Relaxed surfaces of SnGeO2F4 (P-1)

Miller indices refer to the conventional cell with roughly a = 5.4 Å, b = 5.5 Å, c = 6.5 Å, alpha = 77.1°, beta = 102.7°, gamma = 92.8°. A slab's termination, or an adsorbate's site, needn't be the most stable one. Unless it was free, the lattice is the bulk crystal's, which may come from another functional.

A (001) slab (16 F, 4 Ge, 8 O and 4 Sn atoms), relaxed in r2SCAN+rVV10:
32
Lattice="5.4283 0 0 -0.2561 5.4759 0 0 0 26.8877" pbc="T T F"
F 3.365 0.71 7.169
F 0.498 3.479 7.518
Sn 3.358 0.727 9.042
F 1.885 2.153 9.164
Ge 0.509 3.458 9.223
F 4.565 4.774 9.212
O 4.697 2.143 9.575
O 1.754 4.784 9.57
O 3.271 0.699 11.137
O 0.581 3.483 11.14
F 0.633 0.614 11.486
F 3.218 3.568 11.482
Ge 1.801 4.833 11.482
Sn 4.637 2.088 11.668
F 1.798 4.828 13.202
F 1.925 2.092 13.325
F 4.642 2.102 13.562
F 4.512 4.842 13.686
Sn 1.929 2.106 15.22
F 3.349 0.626 15.406
F 0.505 3.581 15.402
Ge 4.51 4.838 15.406
O 0.557 0.712 15.748
O 3.295 3.495 15.751
O 1.869 2.051 17.313
O 4.557 4.886 17.317
Ge 0.629 0.736 17.665
F 4.681 2.041 17.723
F 1.746 4.896 17.676
Sn 3.209 3.467 17.845
F 0.64 0.715 19.369
F 3.201 3.484 19.718

A (001) slab (24 F, 6 Ge, 12 O and 6 Sn atoms), relaxed in r2SCAN+rVV10 with the first 20 atoms held:
48
Lattice="5.4283 0 0 -0.2561 5.4759 0 0 0 33.0674" pbc="T T F"
F 1.802 4.813 13.207
F 1.927 2.082 13.32
F 4.639 2.112 13.568
F 4.508 4.858 13.68
Sn 1.929 2.118 15.216
F 3.35 0.64 15.412
F 0.502 3.588 15.391
Ge 4.508 4.847 15.406
O 0.563 0.718 15.747
O 3.289 3.508 15.752
O 1.848 2.084 17.316
O 4.574 4.874 17.321
Ge 0.628 0.745 17.661
F 4.635 2.005 17.676
F 1.786 4.952 17.655
Sn 3.208 3.474 17.852
F 0.628 0.735 19.387
F 0.497 3.48 19.499
F 3.209 3.511 19.748
F 3.334 0.78 19.86
F 3.363 0.707 7.174
F 0.498 3.477 7.524
Sn 3.357 0.725 9.047
F 1.887 2.153 9.17
Ge 0.508 3.456 9.228
F 4.562 4.77 9.216
O 4.698 2.139 9.58
O 1.751 4.784 9.575
O 3.271 0.695 11.143
O 0.58 3.48 11.144
F 0.634 0.61 11.493
F 3.219 3.565 11.482
Ge 1.801 4.828 11.487
Sn 4.637 2.085 11.674
Sn 0.499 3.507 21.394
Ge 3.335 0.764 21.58
F 1.918 2.028 21.585
F 4.503 4.982 21.574
O 4.557 2.113 21.923
O 1.865 4.897 21.925
O 3.385 0.809 23.492
O 0.438 3.454 23.488
Ge 4.628 2.137 23.839
F 0.574 0.823 23.851
F 3.249 3.439 23.898
Sn 1.78 4.867 24.02
F 4.638 2.115 25.544
F 1.773 4.885 25.893
